Relaxed structures from a DFT study of interstitial H near the interface of Si3N4 on Si(001)

They can include metastable forms and reference structures, such as a clean host or a free molecule. Learned potentials proposed many of the starting structures, and made any amorphous part.

A periodic cell (H37N144Si326, charge -1), relaxed in HSE06:
507
Lattice="11.5491 11.5491 0 -11.5491 11.5491 0 0.5542 0.4135 28.1478" pbc="T T T"
H 2.427 7.887 0
Si -4.991 8.946 0.024
Si 6.553 8.948 0.03
H -4.331 14.128 0.048
N -0.256 4.934 0.066
N -4.988 10.634 0.119
N 6.547 10.636 0.113
N -4.666 15.095 0.083
N -0.137 16.569 0.106
H 0.088 17.546 0.242
H 1.14 2.015 0.514
H 0.218 5.689 0.548
N -7.378 11.786 0.547
N 4.035 15.522 0.468
N -7.451 15.632 0.542
N 4.161 11.781 0.577
Si -1.839 12.007 0.802
Si 9.748 11.99 0.776
Si -1.837 20.009 0.943
Si -1.685 4.512 0.979
Si -1.831 8.462 0.97
Si -1.625 16.111 0.979
Si 2.481 15.056 1.148
Si -9.009 11.581 1.161
Si 5.64 15.365 1.201
Si 2.464 4.034 1.285
Si 2.552 11.572 1.253
Si -5.884 15.401 1.266
Si 2.86 7.835 1.425
Si -5.902 11.431 1.397
Si 5.652 11.425 1.408
Si 2.824 19.338 1.364
Si -6.33 7.854 1.562
Si 5.241 7.867 1.591
Si -1.611 2.352 2.23
Si -1.591 13.926 2.219
Si -1.765 6.376 2.366
Si 2.136 17.261 2.353
Si -1.767 17.948 2.375
Si -5.647 5.824 2.506
Si -1.912 10.209 2.484
Si 9.652 10.203 2.463
Si -9.294 13.585 2.548
Si 2.249 5.927 2.643
Si -9.367 9.732 2.587
Si 2.189 9.729 2.631
Si -5.565 13.485 2.584
Si 5.991 13.485 2.573
Si -5.633 17.404 2.575
Si 2.27 13.407 2.712
Si -5.822 9.706 2.931
Si 5.747 9.714 2.952
Si -3.52 13.73 3.732
Si 8.029 13.716 3.735
Si 0.194 17.636 3.705
Si 0.222 2.191 3.754
Si -3.658 6.073 3.777
Si 0.172 6.12 3.769
Si 0.101 9.92 3.788
Si 0.198 13.728 3.792
Si -3.642 17.639 3.805
Si 0.111 21.466 3.764
Si 3.982 17.353 3.886
Si -3.717 9.875 3.96
Si 7.857 9.876 3.96
Si -7.461 13.528 3.995
Si 4.083 5.91 4.065
Si 4.151 13.517 4.061
Si -7.695 9.781 4.227
Si 3.88 9.793 4.257
Si -3.615 4.097 5.118
Si 0.185 4.132 5.113
Si -3.614 15.65 5.128
Si 0.184 15.689 5.114
Si 0.181 19.511 5.142
Si 0.178 0.272 5.175
Si -3.691 7.912 5.247
Si 0.156 7.983 5.189
Si -3.65 11.845 5.235
Si 0.165 11.81 5.207
Si 7.904 11.84 5.241
Si 7.88 7.928 5.268
Si -7.493 15.5 5.312
Si 4.055 15.513 5.305
Si 3.959 19.286 5.312
Si 4.016 7.81 5.439
Si -7.552 11.735 5.471
Si 4.021 11.725 5.518
Si -1.716 4.085 6.52
Si -1.716 15.633 6.526
Si 2.067 4.06 6.566
Si -5.615 7.869 6.6
Si -1.749 7.902 6.583
Si 2.028 7.891 6.645
Si -1.739 11.759 6.614
Si 9.829 11.766 6.598
Si -5.523 15.598 6.573
Si 2.068 15.608 6.565
Si 6.028 15.61 6.564
Si -1.716 19.445 6.568
Si 2.033 19.424 6.612
Si 5.991 7.908 6.675
Si -9.533 11.781 6.681
Si -5.545 11.776 6.674
Si 2.018 11.784 6.698
Si 6.029 11.768 6.706
Si -1.731 2.18 7.924
Si -1.735 5.975 7.943
Si -1.733 13.728 7.929
Si -1.73 17.526 7.943
Si 2.043 2.18 7.986
Si -5.577 5.961 7.96
Si 2.06 5.959 7.967
Si 5.978 5.956 7.971
Si -9.475 9.798 7.972
Si -5.581 9.793 7.967
Si -1.748 9.806 7.975
Si 2.069 9.807 7.999
Si 6.002 9.813 8.029
Si 9.823 9.808 7.96
Si -5.563 13.72 7.993
Si 2.043 13.733 7.994
Si 5.988 13.73 7.991
Si 2.06 17.509 7.96
Si -3.66 5.973 9.316
Si 0.165 5.955 9.341
Si 4.015 5.98 9.291
Si -7.527 9.798 9.304
Si -3.675 9.772 9.346
Si 4.026 9.801 9.324
Si -7.538 13.725 9.297
Si -3.634 13.722 9.329
Si 4.014 13.727 9.3
Si 7.918 13.728 9.326
Si -3.653 17.518 9.322
Si 0.169 17.503 9.341
Si 4.013 17.527 9.286
Si 0.144 2.174 9.353
Si 0.167 9.775 9.369
Si 7.914 9.782 9.371
Si 0.142 13.723 9.357
Si 0.18 21.321 9.357
Si 0.173 0.2 10.631
Si -7.53 11.755 10.596
Si -3.658 11.757 10.614
Si 0.168 11.751 10.64
Si 4.02 11.76 10.606
Si 7.905 11.769 10.625
Si -3.666 4.092 10.721
Si 0.17 4.083 10.745
Si 4.002 4.09 10.684
Si -3.679 7.844 10.74
Si 7.878 7.841 10.746
Si 4.018 7.866 10.707
Si -3.664 15.636 10.725
Si 0.17 15.632 10.747
Si 4.002 15.641 10.684
Si 0.182 19.388 10.748
Si 4.017 19.417 10.698
Si 0.18 7.838 10.753
Si -5.601 11.79 11.927
Si 5.954 11.79 11.93
Si -1.751 11.688 11.974
Si 9.81 11.695 11.979
Si -9.441 11.771 11.959
Si 2.107 11.771 11.965
Si -5.633 15.65 12.047
Si 5.917 15.65 12.046
Si -1.749 4.091 12.094
Si 2.113 4.095 12.098
Si -5.631 7.844 12.101
Si -1.754 7.801 12.108
Si 2.121 7.844 12.126
Si 5.922 7.844 12.104
Si -1.748 15.636 12.097
Si 2.114 15.643 12.098
Si -1.748 19.347 12.111
Si 2.122 19.394 12.121
Si -5.569 9.884 13.276
Si 2.077 9.869 13.334
Si 5.979 9.884 13.28
Si -1.742 13.622 13.271
Si 9.812 13.629 13.273
Si -5.667 13.69 13.317
Si 5.884 13.691 13.318
Si 2.075 21.419 13.327
Si 2.148 2.118 13.354
Si -1.751 9.772 13.357
Si 9.796 9.773 13.356
Si 2.148 13.667 13.357
Si -1.747 5.934 13.595
Si 2.14 5.942 13.605
Si 5.883 5.925 13.564
Si -1.746 17.48 13.596
Si 2.141 17.492 13.601
Si 5.883 17.475 13.562
Si -3.695 13.579 14.53
Si 7.856 13.58 14.529
Si 0.182 2.036 14.595
Si -7.501 10.028 14.566
Si 4.049 10.025 14.575
Si 0.18 13.577 14.594
Si -3.684 9.746 14.676
Si 7.864 9.747 14.68
Si 0.161 9.783 14.714
Si 0.16 21.334 14.709
Si 4.027 13.748 14.793
Si -7.524 13.75 14.792
Si -3.736 5.853 14.921
Si -3.737 17.4 14.923
Si 0.211 5.932 14.987
Si 0.213 17.476 14.984
Si 4.025 5.928 15.116
Si 4.026 17.477 15.112
Si -3.699 11.727 15.92
Si 7.849 11.73 15.921
Si -7.433 8.223 15.962
Si 4.115 8.221 15.975
Si 0.096 11.729 16.019
Si 11.641 11.731 16.012
Si 0.169 3.797 16.1
Si -3.774 7.875 16.145
Si 7.768 7.873 16.147
Si -7.537 11.831 16.121
Si 4.014 11.832 16.126
Si -3.687 15.293 16.082
Si 0.17 15.34 16.097
Si 7.863 15.294 16.08
Si 0.289 7.983 16.246
Si 0.286 19.53 16.235
Si -7.555 15.356 16.576
Si 3.997 15.356 16.575
H -1.929 9.809 17.122
H 9.616 9.808 17.117
Si -1.755 3.153 17.281
Si -1.804 8.319 17.305
Si -1.862 12.227 17.279
Si 9.687 12.231 17.278
Si -1.752 14.697 17.279
Si -1.808 19.866 17.296
Si 2.355 8.675 17.399
Si -5.521 11.7 17.379
Si 6.03 11.704 17.385
Si -9.561 11.784 17.388
Si 1.993 11.781 17.398
Si 2.351 20.223 17.38
Si -5.647 8.528 17.453
Si 5.901 8.529 17.466
Si -5.383 14.76 17.647
Si 6.171 14.762 17.648
Si 1.808 3.307 17.729
Si 1.811 14.848 17.727
N -5.467 10.129 18.163
N 6.084 10.134 18.167
N -9.446 10.237 18.235
N 2.115 10.242 18.255
N -5.268 13.095 18.446
N 1.622 1.636 18.464
N 2.772 7.427 18.546
N 6.282 13.099 18.456
N 1.632 13.183 18.473
N 2.769 18.97 18.524
N -5.906 7.367 18.718
N 5.643 7.38 18.743
H -5.171 6.672 18.801
H 6.386 6.696 18.839
N -1.747 3.99 18.867
N 1.337 4.518 18.936
H 0.042 7.195 18.884
H -4.731 10.092 18.876
H 6.819 10.097 18.881
N -1.741 15.53 18.869
N -4.9 15.87 18.945
N 6.653 15.876 18.945
N 1.336 16.057 18.932
H 0.036 18.727 18.86
N 4.019 5.087 19.424
Si 4.175 6.821 19.416
N -0.402 9.877 19.427
Si -1.604 11.141 19.392
Si 9.932 11.136 19.389
N 4.018 16.632 19.42
Si 4.172 18.367 19.391
N -0.417 21.418 19.42
Si 1.36 7.329 19.54
Si 1.354 18.868 19.512
Si -1.71 8.705 19.616
Si -1.727 20.247 19.605
Si -3.32 4.059 19.677
Si -3.322 15.596 19.667
Si -0.219 4.235 19.752
Si 1.257 10.14 19.79
Si -0.216 15.779 19.755
Si 1.245 21.683 19.767
Si 0.784 1.354 20.032
Si 0.795 12.906 20.042
N -2.775 10.066 20.122
N 8.757 10.056 20.11
N -0.862 12.408 20.208
N 10.677 12.394 20.218
Si -5.13 13.228 20.208
Si 6.418 13.239 20.218
Si -6.182 15.836 20.19
Si 5.371 15.842 20.185
Si 2.472 4.885 20.258
Si 2.472 16.429 20.251
H -1.483 13.182 20.413
H 10.061 13.17 20.432
N 1.634 20.265 20.525
N 0.496 2.909 20.639
N 1.646 8.723 20.551
N -3.718 14.153 20.607
N 7.826 14.167 20.617
N -6.44 14.237 20.694
N 5.104 14.248 20.699
N 0.515 14.463 20.654
N 1.743 6.321 20.814
H -7.517 10.234 20.844
N -9.947 11.519 20.77
N 1.605 11.528 20.8
N 1.738 17.866 20.791
H 4.003 10.243 20.881
N -2.232 7.753 20.984
H -5.387 8.652 21.031
H 6.103 8.668 21.028
N -2.262 19.287 20.967
N -3.151 5.041 21.089
N -3.156 16.577 21.078
N 4.152 7.145 21.19
N 4.151 18.704 21.16
N -0.597 5.054 21.255
N -0.599 16.595 21.261
Si 2.578 7.704 21.538
N -5.549 12.094 21.486
N 5.994 12.113 21.505
Si 2.574 19.251 21.504
H -5.018 5.769 21.602
Si -3.172 9.206 21.602
Si 8.338 9.191 21.579
H -5.038 17.323 21.61
Si -1.943 6.141 21.686
N -4.899 9.212 21.726
N 6.614 9.226 21.707
N -5.773 16.633 21.665
N 5.779 16.646 21.654
Si -1.956 17.679 21.675
N 3.092 4.348 21.793
N 3.091 15.917 21.801
N -7.541 10.371 21.854
N 3.995 10.398 21.888
Si -0.294 3.48 22.036
Si -0.297 15.02 22.04
Si -3.241 15.118 21.988
Si 8.316 15.128 22
Si -6.659 13.317 22.146
Si 4.273 5.668 22.223
Si -8.889 11.438 22.192
Si 2.659 11.47 22.23
Si 4.887 13.339 22.157
Si 4.283 17.244 22.198
Si -5.834 10.557 22.276
Si 5.705 10.573 22.291
N -8.372 13.087 22.338
N -1.756 2.758 22.372
N 3.173 13.12 22.356
N -1.759 14.301 22.369
H 0.08 8.725 22.516
H 0.034 20.279 22.478
H 10.924 11.548 22.714
Si 2.507 3.074 22.815
H -0.511 11.561 22.816
Si 2.505 14.65 22.828
N -0.261 19.48 23.026
N -0.219 7.93 23.066
N 2.413 8.058 23.123
N 2.409 19.559 23.096
N 0.831 3.058 23.194
N -2.554 9.527 23.229
N 8.931 9.499 23.212
N 0.823 14.58 23.214
N -2.261 6.413 23.413
N -2.276 17.94 23.402
N -9.497 10.746 23.713
N 10.827 11.466 23.723
N -3.543 15.333 23.697
N 8.016 15.346 23.708
Si -1.711 8.068 23.834
N 2.1 10.835 23.801
N -0.646 11.522 23.823
N -6.091 13.553 23.794
N 5.437 13.573 23.816
Si -1.755 19.604 23.806
N 4.204 5.891 23.927
N -3.312 12.47 23.855
N 8.219 12.491 23.856
Si -2.433 13.942 23.896
Si 9.133 13.952 23.91
N 4.225 17.48 23.903
Si 1.087 18.934 23.908
Si 1.125 7.393 23.967
N -5.487 10.796 23.988
N 6.059 10.815 24
N 1.353 17.298 24.087
N 1.367 5.763 24.17
Si 9.185 11.048 24.151
Si -2.305 11.063 24.185
N 3.103 3.47 24.344
H 4.42 7.9 24.288
Si 2.665 9.241 24.312
H 4.425 19.451 24.25
Si 2.651 20.75 24.276
Si -4.95 12.404 24.43
Si 6.589 12.427 24.445
N 3.082 15.064 24.369
Si -3.134 5.312 24.484
Si -3.167 16.852 24.473
H 0.61 16.788 24.554
Si 0.735 22.999 24.649
H 0.65 5.27 24.72
N -7.259 8.817 24.669
N 4.298 8.823 24.692
Si 2.833 16.738 24.737
Si 0.473 2.736 24.829
Si 2.819 5.117 24.791
Si 0.812 11.537 24.781
Si 0.443 14.289 24.842
N -4.497 6.27 24.89
N -4.517 17.816 24.878
Si 5.485 5.589 25.018
Si 5.498 17.176 25.009
N -1.241 2.518 25.069
N -1.264 14.061 25.065
Si -7.07 14.303 25.055
Si 4.463 14.332 25.069
N 1.324 1.362 25.289
N 1.415 8.439 25.331
Si -5.988 9.747 25.274
Si 5.558 9.764 25.288
N 1.382 19.948 25.289
N 1.303 13.034 25.54
N -1.484 19.912 25.526
N -1.438 8.398 25.555
N 8.779 10.806 25.828
N -6.279 15.629 25.798
N 5.223 15.683 25.786
N 0.483 4.054 25.924
N -2.732 10.823 25.857
N 0.395 15.625 25.909
N -2.395 4.89 26.006
N -2.441 16.424 26.009
N 0.285 22.227 26.072
Si -1.16 3.75 26.244
N 0.361 10.714 26.155
N -4.963 12.535 26.172
N 6.581 12.553 26.186
N -7.635 13.195 26.25
Si 0.081 20.551 26.211
N -4.556 8.822 26.273
N 6.963 8.82 26.28
Si 0.125 9.037 26.27
Si 8.798 9.2 26.335
N 3.929 13.273 26.319
Si -1.248 15.264 26.252
Si 6.744 7.049 26.428
Si -4.775 7.058 26.437
Si -2.72 9.212 26.356
N 2.85 5.132 26.528
N 5.174 6.483 26.536
N -6.762 10.536 26.536
N 4.756 10.575 26.525
N 2.81 16.886 26.476
N 5.191 18.065 26.546
Si -9.294 13.001 26.723
H -7.531 10.036 26.958
H 4.033 10.041 26.984
Si -3.54 11.928 27.028
Si 8.01 11.921 27.02
Si -6.497 12.153 26.981
Si 5.046 12.177 27.005
Si 2.314 13.27 26.951
Si 4.469 5.009 27.09
Si 4.437 16.616 27.061
Si 1.419 16.122 27.16
Si 1.52 4.382 27.399
H -1.309 3.274 27.625
H -1.302 14.796 27.637
N 1.574 2.667 27.69
Si -2.975 5.058 27.661
N -3.769 6.563 27.69
Si -2.966 16.639 27.68
N -3.782 18.127 27.683
Si 0.45 11.08 27.833
Si 0.46 22.55 27.767
N -9.439 11.655 27.872
N 9.066 12.833 27.882
N -2.512 12.869 27.9
N 2.073 14.742 27.945
N 8.832 8.991 28.046
N 0.049 9.267 28.033
N 2.035 11.9 28.017
N 0.034 20.754 27.974
H -3.167 7.29 28.065
N -2.709 8.986 28.063
H 7.71 14.517 28.09
N 7.38 15.484 28.139
H -3.195 18.866 28.056
H 3.003 19.907 28.078
